Relaxed structures from a DFT study of an interstitial N2 molecule in amorphous In-Ga-Zn oxide (In:Ga:Zn = 3:2:1)

They can include metastable forms and reference structures, such as a clean host or a free molecule. Learned potentials proposed many of the starting structures, and made any amorphous part.

A periodic cell (Ga24In36N2O102Zn12), relaxed in r2SCAN:
176
Lattice="13.0706 0 0 0 13.0706 0 0 0 13.0706" pbc="T T T"
O 6.988 12.296 0.134
Ga 10.954 2.053 0.17
O 12.104 9.235 0.241
O 10.386 12.07 0.324
Ga 5.456 11.271 0.391
Zn 8.171 2.52 0.719
O 8.756 9.201 0.693
In 12.283 11.336 0.725
O 6.267 1.775 0.926
O 0.604 3.095 0.94
O 10.282 3.651 0.895
O 3.215 1.341 1.026
O 4.532 4.036 1.106
Ga 7.846 5.864 1.093
Zn 4.561 5.976 1.134
Zn 0.61 8.266 1.084
O 3.829 11.755 1.136
In 10.51 8.053 1.243
O 5.887 9.745 1.358
O 6.439 6.913 1.473
O 7.681 4.141 1.627
Ga 0.031 5.286 1.562
O 0.936 12.225 1.588
O 11.477 1.16 1.672
In 2.595 3.421 1.685
O 9.635 6.081 1.674
Ga 7.129 0.112 1.815
In 3.776 9.493 2.042
O 12.365 7.065 2.14
O 1.769 5.357 2.193
O 8.514 1.269 2.283
O 1.663 9.35 2.266
Ga 4.083 0.383 2.391
O 8.252 11.677 2.371
In 10.044 12.765 2.379
In 6.007 3.358 2.518
O 4.059 7.375 2.489
In 7.764 9.723 2.461
Ga 10.218 4.479 2.63
In 12.79 2.308 2.786
O 11.525 11.214 2.768
O 12.121 4.365 2.872
O 5.71 12.665 2.91
O 4.621 2.001 3.316
O 9.859 8.624 3.264
Zn 2.564 6.593 3.445
Ga 1.243 12.375 3.38
O 5.017 4.962 3.548
O 1.65 2.901 3.583
In 5.922 6.904 3.67
O 2.907 0.006 3.788
O 7.252 8.496 3.949
Ga 11.052 9.882 3.933
O 0.035 0.611 4.002
Ga 12.131 6.992 4.019
Ga 1.136 9.455 4.041
O 4.267 10.078 3.981
O 9.884 3.489 4.128
O 7.768 5.893 4.14
Zn 8.831 1.868 4.181
O 12.489 8.791 4.323
O 9.779 0.125 4.52
Ga 8.941 7.282 4.514
O 7.016 2.743 4.56
O 10.574 6.229 4.608
Zn 0.938 4.374 4.65
O 1.029 11.131 4.701
O 2.225 8.171 4.796
In 5.424 11.599 4.772
Zn 2.333 1.577 4.854
Ga 5.478 1.788 4.94
O 0.398 6.184 4.905
Ga 4.323 4.538 5.16
In 11.781 12.686 5.236
O 2.749 5.459 5.252
O 7.361 10.941 5.333
O 10.768 10.778 5.467
Zn 7.476 4.549 5.553
Zn 3.882 8.916 5.624
O 3.932 2.724 5.667
O 5.372 7.556 5.7
O 12.687 3.462 5.79
O 5.722 0.3 5.93
In 10.786 4.436 5.908
Ga 1.745 6.893 6.12
In 6.819 9.052 6.096
O 8.66 8.031 6.162
In 9.037 11.732 6.159
O 5.669 4.821 6.354
O 11.329 1.286 6.519
O 1.514 1.125 6.56
O 4.926 10.355 6.556
O 8.914 4.512 6.816
Ga 13.002 2.016 6.938
O 12.597 11.978 7.021
O 3.214 7.648 7.268
O 8.784 0.354 7.388
In 1.533 12.137 7.385
N 1.527 4.096 7.481
In 4.867 6.352 7.535
O 0.714 7.073 7.592
In 3.865 2.868 7.716
O 11.209 8.286 7.709
In 12 10.149 7.735
In 6.79 0.611 7.797
O 9.754 10.662 7.941
Ga 10.408 1.112 8.062
O 5.834 2.393 8.093
O 11.303 4.973 8.063
In 9.207 8.56 8.1
N 0.969 4.676 8.224
O 7.17 9.173 8.223
Ga 4.768 11.076 8.227
O 3.444 12.355 8.216
O 1.165 10.041 8.27
Zn 12.06 6.725 8.358
O 3.89 4.764 8.519
O 12.678 1.986 8.773
In 9.229 4.95 8.867
In 1.948 8.072 8.912
O 6.143 12.09 8.896
O 9.864 2.539 9.111
O 2.898 2.37 9.402
O 5.594 6.923 9.371
O 1.066 12.667 9.387
O 4.584 9.679 9.484
O 10.78 0.034 9.628
O 8.981 7.056 9.564
Ga 6.155 8.649 9.624
Ga 6.387 3.025 9.743
In 11.845 3.58 9.74
O 7.383 4.534 9.706
Zn 9.874 11.242 9.769
O 11.942 10.399 9.933
In 2.959 0.425 10.07
O 7.216 1.413 10.102
O 12.693 7.429 10.19
In 3.084 4.303 10.402
In 0.953 10.766 10.351
In 12.692 0.481 10.549
O 2.464 6.388 10.487
In 9.212 1.14 10.614
O 10.416 4.698 10.651
O 0.639 4.087 10.766
O 2.256 9.035 10.761
O 8.483 12.161 10.894
In 6.375 12.667 10.947
In 6.25 5.766 11.013
O 9.489 9.562 11.015
O 5.248 3.757 11.051
In 11.507 8.812 11.211
Ga 3.848 10.133 11.206
Ga 8.711 7.757 11.294
O 6.886 8.26 11.325
O 2.78 11.639 11.289
O 4.642 0.743 11.358
In 0.513 6.078 11.453
O 1.496 1.128 11.646
O 12.048 2.151 11.745
O 5.5 10.875 11.672
Ga 3.045 7.51 11.951
O 0.129 11.899 12.005
Ga 0.932 2.829 12.171
O 2.726 3.528 12.329
O 8.041 5.965 12.288
O 4.695 6.55 12.312
O 10.312 7.359 12.267
O 9.3 1.68 12.533
In 10.282 5.247 12.567
In 8.809 10.996 12.636
In 4.626 2.391 12.666
O 3.889 9.017 12.794
O 12.348 5.422 12.984
O 1.558 7.134 12.965
Zn 5.866 8.244 13.047
In 2.156 12.728 13.049

A periodic cell (Ga24In36N2O102Zn12), relaxed in HSE06:
176
Lattice="13.0706 0 0 0 13.0706 0 0 0 13.0706" pbc="T T T"
Ga 10.943 2.063 0.162
O 12.091 9.238 0.242
O 6.994 12.272 0.166
O 10.36 12.066 0.332
Ga 5.447 11.269 0.391
Zn 8.135 2.489 0.706
O 8.766 9.225 0.708
In 12.261 11.345 0.697
O 6.238 1.764 0.93
O 0.626 3.057 0.928
O 10.283 3.667 0.878
O 3.208 1.344 1.022
O 4.496 4.032 1.118
Ga 7.844 5.854 1.071
Zn 4.574 5.975 1.137
Zn 0.605 8.279 1.073
O 3.836 11.769 1.14
In 10.497 8.053 1.247
O 5.875 9.742 1.354
O 6.446 6.905 1.474
O 0.928 12.21 1.55
O 7.641 4.132 1.582
Ga 0.025 5.313 1.576
O 11.445 1.173 1.667
In 2.579 3.414 1.696
O 9.624 6.074 1.673
Ga 7.122 0.089 1.841
O 12.353 7.068 2.145
In 3.793 9.478 2.062
O 1.764 5.354 2.181
O 8.5 1.256 2.276
O 1.694 9.316 2.266
Ga 4.075 0.392 2.391
In 7.749 9.726 2.446
O 8.238 11.675 2.439
In 10.034 12.759 2.385
In 5.989 3.358 2.505
O 4.074 7.371 2.509
Ga 10.228 4.469 2.61
In 12.796 2.289 2.745
O 11.506 11.202 2.725
O 12.126 4.345 2.856
O 5.697 12.69 2.944
O 4.605 2.017 3.314
O 9.875 8.608 3.263
Ga 1.227 12.38 3.343
Zn 2.565 6.586 3.45
O 1.62 2.906 3.59
O 5.049 4.966 3.559
In 5.941 6.912 3.674
O 2.873 0.034 3.761
O 7.253 8.517 3.942
Ga 11.056 9.889 3.909
O 0.001 0.596 3.957
Ga 12.127 7.011 4.027
Ga 1.144 9.452 4.029
O 4.291 10.09 3.981
O 9.865 3.525 4.123
Zn 8.836 1.884 4.16
O 7.766 5.916 4.172
O 12.493 8.804 4.305
O 9.796 0.146 4.514
Ga 8.952 7.292 4.518
O 7.004 2.744 4.553
Zn 0.869 4.369 4.647
O 10.587 6.25 4.643
O 1.027 11.132 4.645
O 2.227 8.185 4.814
In 5.442 11.598 4.783
Zn 2.319 1.581 4.862
Ga 5.471 1.789 4.923
O 0.415 6.203 4.88
Ga 4.313 4.54 5.147
O 2.752 5.468 5.242
In 11.793 12.685 5.234
O 10.754 10.804 5.421
O 7.353 10.957 5.388
Zn 7.458 4.551 5.566
Zn 3.896 8.922 5.62
O 3.942 2.727 5.683
O 5.395 7.566 5.711
O 12.635 3.476 5.825
O 5.711 0.31 5.925
In 10.755 4.46 5.919
Ga 1.754 6.892 6.121
In 6.83 9.059 6.103
In 9.055 11.731 6.149
O 8.669 8.059 6.152
O 5.631 4.816 6.376
O 1.444 1.098 6.528
O 11.329 1.232 6.552
O 4.924 10.367 6.561
O 8.903 4.531 6.835
Ga 12.97 2.019 6.95
O 12.62 11.909 6.98
O 3.225 7.65 7.273
O 8.771 0.325 7.393
In 1.517 12.158 7.402
N 1.588 4.073 7.458
In 4.877 6.377 7.54
O 0.748 7.031 7.613
In 3.996 2.948 7.723
O 11.228 8.282 7.701
In 6.785 0.596 7.771
In 12.024 10.131 7.77
O 9.781 10.651 7.931
Ga 10.385 1.087 8.077
O 5.923 2.402 8.114
O 11.283 4.978 8.088
In 9.229 8.558 8.079
N 0.981 4.599 8.193
O 7.195 9.173 8.219
Ga 4.756 11.082 8.228
O 3.417 12.341 8.228
O 1.169 10.032 8.293
Zn 12.076 6.724 8.372
O 3.908 4.807 8.552
O 12.674 1.994 8.786
In 9.228 4.969 8.882
In 1.96 8.074 8.904
O 6.113 12.123 8.896
O 9.856 2.505 9.126
O 2.972 2.375 9.355
O 5.639 6.933 9.362
O 1.057 12.672 9.394
O 4.609 9.692 9.491
O 10.776 0.017 9.641
O 9.005 7.074 9.556
Ga 6.178 8.663 9.621
In 11.829 3.575 9.743
O 7.399 4.54 9.727
Ga 6.437 3.014 9.786
Zn 9.866 11.223 9.766
O 11.964 10.364 9.946
In 2.953 0.444 10.06
O 7.222 1.405 10.17
O 12.668 7.398 10.224
In 3.089 4.291 10.397
In 0.959 10.769 10.353
O 2.466 6.377 10.499
In 12.685 0.477 10.553
In 9.213 1.113 10.628
O 10.396 4.666 10.666
O 2.268 9.031 10.742
O 0.622 4.085 10.77
O 8.464 12.145 10.896
In 6.36 12.671 10.947
In 6.241 5.761 11.006
O 9.51 9.56 11.031
O 5.269 3.752 11.063
In 11.51 8.798 11.225
Ga 3.847 10.139 11.203
Ga 8.71 7.756 11.285
O 6.904 8.302 11.321
O 2.767 11.638 11.29
O 4.628 0.744 11.358
In 0.53 6.067 11.46
O 1.501 1.12 11.633
O 5.485 10.902 11.675
O 12.052 2.133 11.75
Ga 3.047 7.513 11.945
O 0.105 11.902 11.984
Ga 0.937 2.819 12.159
O 2.732 3.514 12.298
O 8.025 5.99 12.272
O 4.705 6.556 12.309
O 10.3 7.359 12.283
O 9.298 1.697 12.522
In 10.304 5.257 12.561
In 8.808 10.99 12.625
In 4.612 2.386 12.667
O 3.897 9.018 12.778
O 12.363 5.422 12.99
O 1.557 7.149 12.953
Zn 5.866 8.238 13.034
In 2.165 12.733 13.042
